Relaxed structures from a DFT study of O on N's site next to a vacancy of N in BN (F-43m)

They can include metastable forms and reference structures, such as a clean host or a free molecule. Learned potentials proposed many of the starting structures, and made any amorphous part.

A periodic cell (B128N126O, charge +2), relaxed in r2SCAN:
255
Lattice="-7.2192 7.2192 7.2192 7.2192 -7.2192 7.2192 7.2192 7.2192 -7.2192" pbc="T T T"
B 7.217 5.422 -5.407
N 4.515 4.515 -4.508
N 8.133 4.526 -4.503
N 6.322 6.322 -4.506
N 4.512 8.124 -4.512
B 3.609 3.611 -3.606
B 7.213 3.602 -3.597
B 5.41 5.416 -3.604
B 8.981 5.367 -3.556
B 3.608 7.22 -3.609
B 7.208 7.222 -3.607
B 5.41 9.025 -3.613
N 4.511 2.707 -2.703
N 8.12 2.707 -2.702
N 2.706 4.513 -2.706
N 6.317 4.512 -2.701
N 4.512 6.317 -2.705
N 2.708 8.123 -2.706
B 3.607 1.804 -1.805
B 7.215 1.8 -1.799
B 10.826 1.805 -1.805
B 5.407 3.604 -1.797
B 9.015 3.597 -1.794
B 3.606 5.414 -1.802
B 7.199 5.395 -1.783
B 1.806 7.221 -1.804
B 5.41 7.216 -1.804
B 3.612 9.022 -1.807
B 1.809 10.831 -1.804
N 4.508 0.898 -0.897
N 8.118 0.901 -0.899
N 11.73 0.907 -0.903
N 2.704 2.707 -0.9
N 6.312 2.703 -0.896
N 9.923 2.709 -0.902
N 4.509 4.509 -0.897
N 8.117 4.509 -0.897
N 2.706 6.318 -0.901
N 6.317 6.313 -0.9
N 0.903 8.126 -0.9
N 4.515 8.119 -0.904
N 2.711 9.929 -0.9
N 0.908 11.738 -0.895
B 10.828 0.004 0.001
B 1.796 1.816 -0.012
B 5.41 1.8 0.005
B 9.02 1.802 0.004
B 3.604 3.609 0.002
B 7.211 3.601 0.011
B 10.824 3.612 0
B 1.801 5.42 -0.003
B 5.407 5.408 0.008
B 9.011 5.402 0.017
B 0.001 7.225 0
B 3.609 7.218 0.001
B 7.211 7.205 0.011
B 1.809 9.025 0.003
B 5.42 9.017 -0.006
B 0.009 10.837 0.009
N 0.914 -0.893 0.916
N 4.508 -0.907 0.909
N 11.734 -0.898 0.906
N -0.902 0.908 0.903
N 2.704 0.898 0.91
N 6.308 0.898 0.911
N 9.925 0.904 0.903
N 0.898 2.713 0.9
N 4.504 2.701 0.911
N 8.117 2.704 0.907
N 2.704 4.512 0.905
N 6.312 4.508 0.909
N 0.899 6.321 0.901
N 4.511 6.315 0.905
N 8.12 6.314 0.904
N -0.902 8.128 0.904
N 2.708 8.123 0.903
N 0.909 9.934 0.909
N -0.894 11.74 0.911
B 10.831 -1.801 1.809
B 5.423 -0.009 1.807
B 9.025 0 1.806
B 12.629 0.006 1.806
B 1.762 0.054 1.758
B -0.021 1.827 1.786
B 3.605 1.81 1.805
B 7.218 1.802 1.811
B 10.825 1.807 1.804
B 1.792 3.627 1.792
B 5.41 3.607 1.812
B 9.02 3.607 1.81
B -0.005 5.423 1.8
B 3.607 5.416 1.808
B 7.214 5.41 1.813
B -1.806 7.224 1.807
B 1.804 7.221 1.805
B 5.413 7.215 1.807
B 0.004 9.028 1.811
B 3.613 9.018 1.803
B -1.8 10.836 1.815
B 1.812 10.823 1.811
N 4.508 -2.7 2.703
O 2.709 -0.872 2.738
N 6.314 -0.901 2.708
N 9.927 -0.902 2.708
N 0.92 0.9 2.716
N 4.486 0.9 2.727
N 8.121 0.902 2.71
N -0.902 2.709 2.704
N 2.706 2.698 2.718
N 6.31 2.703 2.715
N 9.925 2.708 2.708
N 0.901 4.514 2.705
N 4.508 4.508 2.714
N 8.119 4.511 2.711
N -0.904 6.32 2.706
N 2.706 6.318 2.708
N 6.315 6.315 2.71
N -2.707 8.124 2.709
N 0.902 8.124 2.709
N 4.513 8.122 2.706
N -0.899 9.932 2.713
N 2.709 9.927 2.708
B 1.747 1.874 3.535
B 5.423 -1.803 3.601
B 9.025 -1.804 3.609
B 3.649 0.021 3.63
B 7.226 0.002 3.612
B 5.422 1.807 3.62
B 9.025 1.806 3.612
B -0.008 3.621 3.595
B 3.607 3.62 3.617
B 7.22 3.61 3.615
B -1.806 5.417 3.606
B 1.804 5.421 3.609
B 5.413 5.417 3.614
B -3.61 7.22 3.611
B -0.001 7.22 3.611
B 3.609 7.22 3.611
B -1.806 9.024 3.615
B 1.804 9.02 3.613
B 3.607 10.819 3.607
N 4.508 -4.507 4.508
N 8.118 -4.508 4.51
N 2.704 -2.699 4.508
N 6.308 -2.699 4.507
N 0.92 -0.894 4.509
N 4.486 -0.882 4.509
N 8.121 -0.9 4.512
N -0.897 0.9 4.509
N 6.315 0.905 4.515
N -2.704 2.706 4.51
N 0.923 2.688 4.507
N 4.504 2.7 4.517
N 8.123 2.71 4.516
N -4.511 4.513 4.513
N -0.897 4.508 4.508
N 2.709 4.512 4.513
N 6.317 4.514 4.518
N -2.706 6.316 4.512
N 0.902 6.317 4.512
N 4.512 6.319 4.515
N -4.513 8.123 4.513
N -0.904 8.121 4.515
N 2.706 8.123 4.513
B 7.215 -5.408 5.409
B 5.41 -3.605 5.41
B 9.02 -3.605 5.412
B 3.605 -1.804 5.419
B 7.218 -1.799 5.411
B 5.422 0.01 5.417
B 0.001 1.797 5.407
B 7.227 1.81 5.419
B -1.8 3.604 5.407
B 1.814 3.614 5.408
B 5.431 3.628 5.431
B -3.607 5.413 5.409
B 0.005 5.412 5.41
B 3.612 5.422 5.417
B 7.223 5.421 5.418
B -1.805 7.217 5.414
B 1.804 7.219 5.416
B 5.413 7.225 5.414
B 1.747 -0.074 5.483
B 3.698 1.884 5.493
N 8.12 -6.312 6.316
N 6.312 -4.505 6.313
N 4.504 -2.699 6.311
N 8.117 -2.702 6.314
N 2.706 -0.891 6.308
N 6.31 -0.895 6.312
N 0.923 0.897 6.297
N 4.504 0.908 6.31
N -0.892 2.699 6.309
N 2.714 2.692 6.301
N 6.322 2.715 6.324
N -2.701 4.508 6.314
N 0.91 4.504 6.311
N 4.517 4.516 6.322
N -4.51 6.318 6.317
N -0.901 6.313 6.317
N 2.708 6.318 6.318
N 6.32 6.322 6.322
B 7.213 -7.207 7.212
B 5.407 -5.406 7.214
B 7.211 -3.599 7.21
B 5.41 -1.798 7.217
B 3.607 0.007 7.23
B 1.814 1.799 7.223
B 5.431 1.821 7.237
B -3.597 3.598 7.208
B 0.01 3.603 7.212
B 3.625 3.624 7.233
B -5.408 5.421 7.213
B -1.79 5.403 7.205
B 1.809 5.414 7.217
B 5.419 5.424 7.227
B -3.612 7.216 7.209
B 0.001 7.215 7.221
N 4.509 -4.507 8.119
N 2.704 -2.705 8.121
N 6.312 -2.701 8.117
N 4.508 -0.896 8.118
N -0.897 0.899 8.117
N 2.709 0.903 8.122
N -2.701 2.704 8.118
N 0.91 2.701 8.114
N 4.517 2.713 8.126
N -4.505 4.522 8.131
N -0.897 4.507 8.116
N 2.711 4.51 8.12
N 0.903 6.314 8.121
B 5.407 -3.602 9.018
B 3.607 -1.801 9.026
B 1.804 0 9.031
B 0.005 1.801 9.022
B 3.612 1.808 9.032
B -1.79 3.596 9.012
B 1.809 3.608 9.024
B -3.54 5.351 8.96
B 0.008 5.411 9.02
N 4.511 -2.705 9.924
N 2.706 -0.901 9.927
N 0.902 0.902 9.926
N -0.901 2.707 9.922
N 2.708 2.708 9.927
N 0.903 4.512 9.924
B 3.609 -3.609 10.827
B 1.804 -1.804 10.831
B -0.001 0.001 10.83
B -1.805 1.804 10.826
B 1.804 1.807 10.829
B 0.001 3.611 10.824
N 0.902 -0.9 11.733
N -0.904 0.906 11.73
B 1.804 0.003 12.629

A periodic cell (B128N126O, charge +2), relaxed in HSE06:
255
Lattice="-7.1926 7.1926 7.1926 7.1926 -7.1926 7.1926 7.1926 7.1926 -7.1926" pbc="T T T"
B 7.189 5.398 -5.398
B 5.394 7.194 -5.393
N 4.495 4.495 -4.496
N 6.293 6.293 -4.496
N 4.495 8.092 -4.494
B 3.598 3.597 -3.597
B 5.395 5.393 -3.599
B 7.192 7.19 -3.597
B 5.391 8.988 -3.594
N 2.699 4.497 -2.695
N 6.296 4.492 -2.7
N 4.496 6.293 -2.697
N 8.092 6.291 -2.698
N 2.696 8.093 -2.697
N 6.291 8.089 -2.694
N 4.492 9.888 -2.694
B 3.6 1.797 -1.799
B 10.797 1.799 -1.791
B 1.805 3.602 -1.794
B 5.4 3.591 -1.804
B 8.995 3.594 -1.802
B 3.6 5.395 -1.802
B 7.198 5.388 -1.805
B 5.394 7.189 -1.803
B 3.592 8.991 -1.803
N 0.899 0.903 -0.898
N 11.689 0.901 -0.901
N 2.7 2.701 -0.895
N 6.298 2.693 -0.903
N 9.895 2.692 -0.906
N 0.905 4.502 -0.892
N 4.499 4.495 -0.898
N 8.096 4.491 -0.903
N 2.701 6.298 -0.894
N 6.293 6.29 -0.898
N 0.898 8.096 -0.898
N 4.491 8.088 -0.894
N 2.693 9.891 -0.898
B -0.002 0.004 0.001
B 3.596 0 -0.001
B 10.789 0.001 0.006
B 1.802 1.8 0.004
B 5.398 1.792 -0.004
B 8.995 1.794 -0.001
B 0.006 3.603 0.008
B 3.606 3.588 -0.005
B 7.201 3.587 -0.007
B 1.803 5.4 -0.003
B 5.413 5.376 -0.018
B 3.597 7.194 -0.011
B 7.201 7.179 -0.006
B 1.779 9.01 -0.018
B 5.386 8.983 0.001
B 3.582 10.798 -0.006
N 0.896 -0.897 0.897
N 4.494 -0.9 0.899
N 11.686 -0.898 0.898
N -0.899 0.902 0.9
N 2.697 0.9 0.899
N 6.295 0.897 0.896
N 9.89 0.898 0.898
N 0.903 2.703 0.905
N 4.498 2.696 0.898
N 8.094 2.694 0.895
N -0.894 4.501 0.905
N 2.703 4.507 0.91
N 6.296 4.493 0.896
N 0.91 6.3 0.91
N 4.49 6.301 0.917
N 8.092 6.291 0.898
N 2.704 8.087 0.917
N 6.272 8.086 0.92
N 0.895 9.893 0.896
N 4.489 9.869 0.92
N 2.694 11.689 0.898
B 5.459 7.119 1.742
B 3.522 9.056 1.742
B 3.594 -1.793 1.798
B 7.19 -1.799 1.802
B 10.787 -1.798 1.8
B 1.797 0.001 1.798
B 5.395 -0.001 1.798
B 8.99 -0.001 1.8
B 0.001 1.798 1.802
B 3.598 1.793 1.797
B 7.195 1.795 1.795
B 10.789 1.798 1.8
B -1.799 3.598 1.802
B 1.802 3.589 1.804
B 5.403 3.584 1.79
B 8.994 3.593 1.795
B 3.645 5.348 1.758
B -0.008 5.399 1.804
B 7.207 5.382 1.787
B 1.751 7.242 1.758
B -0.013 9 1.79
B 1.785 10.804 1.787
N 4.495 -2.698 2.699
N 8.089 -2.7 2.701
N 2.696 -0.899 2.697
N 6.293 -0.899 2.699
N 9.889 -0.9 2.698
N 0.898 0.899 2.699
N 4.495 0.899 2.697
N 8.091 0.899 2.697
N -0.899 2.699 2.7
N 2.696 2.697 2.699
N 6.292 2.698 2.694
N 9.889 2.697 2.697
N -2.698 4.495 2.699
N 0.906 4.504 2.703
N 4.49 4.502 2.695
N 8.09 4.497 2.694
N -0.9 6.294 2.699
O 2.724 6.321 2.698
N 6.283 6.304 2.698
N 0.905 8.087 2.695
N -0.899 9.889 2.694
N 2.706 9.88 2.698
N 0.9 11.687 2.694
B 3.601 -3.587 3.594
B 7.204 -3.584 3.611
B 1.799 -1.797 3.594
B 5.396 -1.792 3.599
B 8.993 -1.796 3.599
B 3.596 0 3.596
B 7.192 0.003 3.596
B 10.788 0 3.595
B 1.795 1.792 3.599
B 5.392 1.797 3.594
B 8.989 1.8 3.594
B -0.012 3.585 3.608
B 3.592 3.585 3.595
B 7.191 3.597 3.592
B 10.786 3.596 3.596
B -1.805 5.392 3.599
B 5.398 5.394 3.593
B -3.597 7.193 3.596
B -0.012 7.189 3.595
B 3.616 7.213 3.631
B -1.8 8.99 3.594
B 1.796 8.995 3.593
B 0 10.788 3.592
B 1.737 5.334 3.661
N 8.094 -4.492 4.5
N 2.702 -2.702 4.492
N 6.297 -2.694 4.5
N 4.496 -0.898 4.496
N 8.093 -0.896 4.498
N 2.695 0.898 4.497
N 6.292 0.902 4.495
N 0.894 2.694 4.501
N 4.49 2.701 4.493
N 8.088 2.701 4.493
N -0.903 4.491 4.501
N 2.693 4.501 4.491
N 6.287 4.502 4.489
N 9.886 4.497 4.495
N -2.699 6.292 4.497
N 0.904 6.29 4.491
N 4.491 6.312 4.469
N -4.495 8.093 4.496
N -0.896 8.087 4.493
N 2.715 8.089 4.469
N 6.285 8.095 4.488
N -2.695 9.889 4.495
N 0.905 9.884 4.489
N 4.498 9.882 4.488
B 7.208 -5.38 5.41
B 5.408 -3.58 5.41
B 3.599 -1.796 5.394
B 7.198 -1.79 5.399
B 1.798 -0.004 5.394
B 5.393 0.004 5.394
B 8.99 0.004 5.39
B -0.007 1.791 5.4
B 3.592 1.796 5.395
B 7.186 1.805 5.388
B -1.806 3.59 5.4
B 1.786 3.583 5.408
B 5.389 3.599 5.391
B 8.984 3.602 5.388
B -3.601 5.395 5.394
B -0.014 5.383 5.408
B 3.587 5.396 5.402
B 7.189 5.4 5.391
B -5.394 7.196 5.394
B -1.801 7.189 5.395
B 1.799 7.184 5.402
B 5.395 7.201 5.402
B 0.002 8.986 5.391
N 6.298 -4.49 6.298
N 4.499 -2.697 6.294
N 2.698 -0.901 6.292
N 6.296 -0.895 6.297
N 0.893 0.895 6.299
N 4.493 0.901 6.292
N -0.908 2.689 6.304
N 2.692 2.697 6.295
N 6.288 2.702 6.289
N -2.702 4.49 6.299
N 0.893 4.49 6.299
N 4.49 4.502 6.286
N 8.086 4.5 6.289
N -4.498 6.295 6.292
N -0.9 6.289 6.295
N 2.697 6.294 6.291
N 6.288 6.299 6.287
N -2.696 8.09 6.292
N 0.905 8.087 6.286
B 5.397 -5.391 7.2
B 3.6 -3.597 7.194
B 1.804 -1.803 7.188
B 5.396 -1.793 7.197
B 3.596 0 7.192
B 7.184 0.01 7.188
B 1.795 1.794 7.197
B 5.388 1.803 7.189
B -0.008 3.589 7.201
B 3.591 3.597 7.194
B 7.183 3.605 7.185
B -5.4 5.401 7.188
B -1.803 5.392 7.197
B 1.793 5.39 7.2
B 5.39 5.399 7.192
B 0 7.188 7.194
N 4.498 -4.494 8.093
N 2.699 -2.699 8.089
N 4.495 -0.898 8.092
N 2.695 0.898 8.092
N 6.292 0.902 8.09
N 0.89 2.691 8.099
N 4.492 2.7 8.089
N -0.906 4.487 8.099
N 2.693 4.494 8.093
N 6.289 4.499 8.088
N 0.897 6.29 8.093
B 3.596 -1.799 8.99
B 1.803 -0.001 8.991
B 5.388 0.002 8.99
B 0.003 1.792 9
B 3.595 1.799 8.99
B -1.806 3.6 9
B 1.797 3.594 8.995
B 5.39 3.599 8.988
N 2.696 -0.899 9.889
N 0.898 0.899 9.892
N 4.495 0.899 9.889
N -0.916 2.681 9.896
N 2.696 2.698 9.891
B 1.798 -1.796 10.787
B 0.009 0.006 10.787
B 1.804 1.8 10.791
B -1.721 1.876 10.877
N 0.894 -0.894 11.685

A periodic cell (B128N126O), relaxed in r2SCAN:
255
Lattice="-7.2192 7.2192 7.2192 7.2192 -7.2192 7.2192 7.2192 7.2192 -7.2192" pbc="T T T"
N 8.117 6.315 -6.315
B 7.219 5.414 -5.415
B 5.417 7.219 -5.416
N 4.518 4.508 -4.508
N 8.132 4.509 -4.509
N 6.319 6.31 -4.508
B 3.617 3.604 -3.604
B 7.256 3.623 -3.623
B 5.421 5.4 -3.609
B 7.218 7.217 -3.605
B 5.414 9.023 -3.611
N 4.522 2.692 -2.692
N 2.711 4.512 -2.712
N 6.351 4.472 -2.696
N 4.518 6.306 -2.711
N 8.122 6.312 -2.704
N 6.316 8.119 -2.707
N 4.507 9.92 -2.712
B 3.6 1.795 -1.796
B 10.879 1.829 -1.829
B 5.445 3.557 -1.79
B 9.08 3.647 -1.834
B 3.618 5.403 -1.807
B 7.227 5.398 -1.807
B 5.416 7.211 -1.808
B 3.606 9.016 -1.81
B 7.007 1.291 -1.291
O 8.467 1.178 -1.178
N 4.472 0.886 -0.887
N 11.751 0.913 -0.913
N 2.699 2.709 -0.901
N 9.997 2.769 -0.928
N 0.905 4.52 -0.901
N 4.524 4.493 -0.902
N 8.127 4.478 -0.932
N 2.712 6.313 -0.904
N 6.321 6.305 -0.908
N 0.902 8.12 -0.902
N 4.512 8.116 -0.907
N 2.696 9.912 -0.905
N 6.316 2.643 -0.844
B 6.895 0.069 -0.07
B 0.001 0.001 -0.001
B 3.583 -0.011 0.01
B 10.843 0.012 -0.012
B 1.799 1.808 0.003
B 9.116 1.872 -0.044
B 0.005 3.618 0.003
B 3.598 3.612 0.005
B 7.219 3.57 -0.01
B 1.805 5.421 0.004
B 5.42 5.4 -0.006
B 9.031 5.404 -0.008
B 0.003 7.226 0.006
B 3.613 7.214 -0.003
B 7.222 7.213 -0.007
B 1.801 9.018 -0.001
B -0.001 10.824 0.002
B 3.592 10.812 -0.005
B 1.795 12.627 -0.001
B 5.352 1.802 0.06
N 8.081 -0.841 0.841
N 4.476 -0.918 0.918
N 11.736 -0.898 0.898
N -0.898 0.904 0.903
N 2.689 0.902 0.912
N 9.936 0.921 0.869
N 0.9 2.714 0.908
N 4.469 2.716 0.926
N 8.13 2.676 0.87
N -0.895 4.521 0.908
N 2.701 4.519 0.905
N 6.321 4.498 0.895
N 0.904 6.329 0.913
N 4.517 6.311 0.897
N 8.123 6.306 0.89
N -0.898 8.127 0.914
N 2.71 8.121 0.904
N 0.903 9.923 0.907
N 4.513 9.922 0.896
N -0.9 11.727 0.909
N 2.697 11.724 0.901
N 6.194 0.897 0.995
B 3.594 -1.809 1.808
B 7.206 -1.773 1.773
B 10.824 -1.798 1.798
B 1.795 0.001 1.811
B 8.995 0.018 1.758
B 0 1.808 1.809
B 3.582 1.808 1.825
B 7.193 1.782 1.802
B 10.837 1.81 1.795
B -1.799 3.615 1.806
B 1.799 3.618 1.813
B 5.405 3.608 1.806
B 9.027 3.597 1.793
B 0.002 5.426 1.817
B 3.61 5.415 1.803
B 7.221 5.402 1.793
B -1.8 7.225 1.819
B 1.812 7.227 1.815
B 5.429 7.216 1.79
B 0.007 9.026 1.821
B 3.626 9.022 1.79
B -1.798 10.827 1.819
B 1.808 10.831 1.798
B 5.36 -0.008 1.853
N 4.515 -2.705 2.705
N 8.121 -2.69 2.69
N 2.697 -0.901 2.714
N 6.304 -0.902 2.714
N 9.919 -0.893 2.686
N 0.897 0.904 2.714
N 4.472 0.903 2.74
N 8.112 0.902 2.695
N 11.733 0.902 2.7
N -0.902 2.71 2.71
N 2.692 2.714 2.721
N 6.309 2.706 2.706
N 9.926 2.701 2.697
N 0.901 4.525 2.72
N 4.51 4.515 2.709
N 8.12 4.499 2.694
N -0.898 6.324 2.721
N 2.714 6.324 2.708
N 6.324 6.311 2.697
N -2.696 8.121 2.726
N 4.538 8.123 2.684
N 0.908 8.151 2.741
N -0.868 9.915 2.747
N 2.723 9.94 2.695
B 3.628 -3.599 3.599
B 7.226 -3.598 3.598
B 1.808 -1.798 3.608
B 5.418 -1.802 3.61
B 9.024 -1.797 3.595
B 3.592 0.005 3.626
B 7.214 -0.001 3.605
B 10.825 -0.003 3.597
B 1.795 1.809 3.621
B 5.402 1.805 3.616
B 9.019 1.798 3.599
B -0.004 3.616 3.616
B 3.605 3.615 3.615
B 7.215 3.603 3.603
B 10.824 3.604 3.604
B -1.814 5.413 3.611
B 1.808 5.426 3.622
B 5.421 5.413 3.604
B 9.019 5.406 3.601
B 0 7.229 3.649
B 3.649 7.227 3.576
B 1.861 9.053 3.572
B -1.774 9.009 3.662
N 4.541 -4.497 4.497
N 8.124 -4.505 4.505
N 2.723 -2.695 4.499
N 6.326 -2.699 4.509
N 4.513 -0.896 4.516
N 8.124 -0.899 4.507
N 2.696 0.905 4.526
N 6.314 0.904 4.512
N 9.925 0.897 4.504
N 0.897 2.713 4.519
N 4.507 2.712 4.518
N 8.116 2.7 4.506
N -0.911 4.513 4.513
N 2.707 4.522 4.518
N 6.318 4.509 4.509
N 9.911 4.498 4.505
N -2.75 6.293 4.503
N 0.91 6.349 4.543
N 4.526 6.321 4.503
N 8.119 6.311 4.505
N 2.777 8.147 4.45
N -0.903 8.063 4.576
B 1.897 7.264 5.347
B 7.225 -5.41 5.409
B 5.435 -3.597 5.409
B 9.025 -3.605 5.412
B 3.626 -1.791 5.416
B 7.226 -1.797 5.413
B 1.801 0.001 5.42
B 5.417 0.006 5.418
B 9.026 -0.003 5.41
B -0.002 1.806 5.417
B 3.606 1.81 5.422
B 7.217 1.802 5.413
B -1.817 3.603 5.414
B 1.8 3.62 5.421
B 5.414 3.611 5.416
B 9.014 3.598 5.409
B -3.638 5.394 5.411
B -0.027 5.417 5.437
B 3.617 5.424 5.409
B 7.219 5.41 5.411
B -1.867 7.159 5.416
B 5.428 7.222 5.407
N 8.119 -6.315 6.315
N 6.327 -4.505 6.315
N 4.538 -2.685 6.315
N 2.71 -0.905 6.317
N 6.325 -0.892 6.32
N 0.902 0.902 6.319
N 4.512 0.906 6.322
N -0.906 2.707 6.315
N 2.706 2.715 6.322
N 6.315 2.707 6.319
N -2.747 4.479 6.316
N 0.893 4.524 6.317
N 4.513 4.519 6.317
N 8.116 4.505 6.315
N -1.025 6.224 6.322
N -4.53 6.307 6.317
N 2.717 6.35 6.298
N 6.321 6.316 6.315
B 5.428 -5.407 7.216
B 3.649 -3.576 7.211
B 5.429 -1.79 7.223
B 3.613 0.003 7.225
B -1.803 1.801 7.213
B 1.807 1.809 7.222
B 5.416 1.808 7.227
B -0.005 3.614 7.22
B 3.606 3.622 7.222
B -1.859 5.366 7.227
B 5.417 5.415 7.22
B 1.776 5.461 7.201
N 4.526 -4.503 8.117
N 2.714 -2.708 8.115
N 4.517 -0.897 8.127
N -0.895 0.899 8.111
N 2.712 0.904 8.125
N 0.905 2.712 8.118
N 4.518 2.711 8.132
N -0.915 4.505 8.121
N 2.7 4.533 8.112
B 3.61 -1.803 9.023
B 1.805 -0.004 9.017
B 0.006 1.806 9.016
B 3.618 1.807 9.035
B -1.801 3.609 9.021
B 1.805 3.624 9.016
N 4.51 -2.709 9.924
N 2.701 -0.906 9.919
N 0.905 0.901 9.919
N -0.893 2.71 9.918
N 2.711 2.712 9.926
B 0.005 -0.003 10.82
B 3.598 -0.005 10.826
B -1.784 1.81 10.816
B 1.806 1.807 10.824
N -0.892 0.904 11.723
N 2.699 0.901 11.729
B 1.799 -0.004 12.631
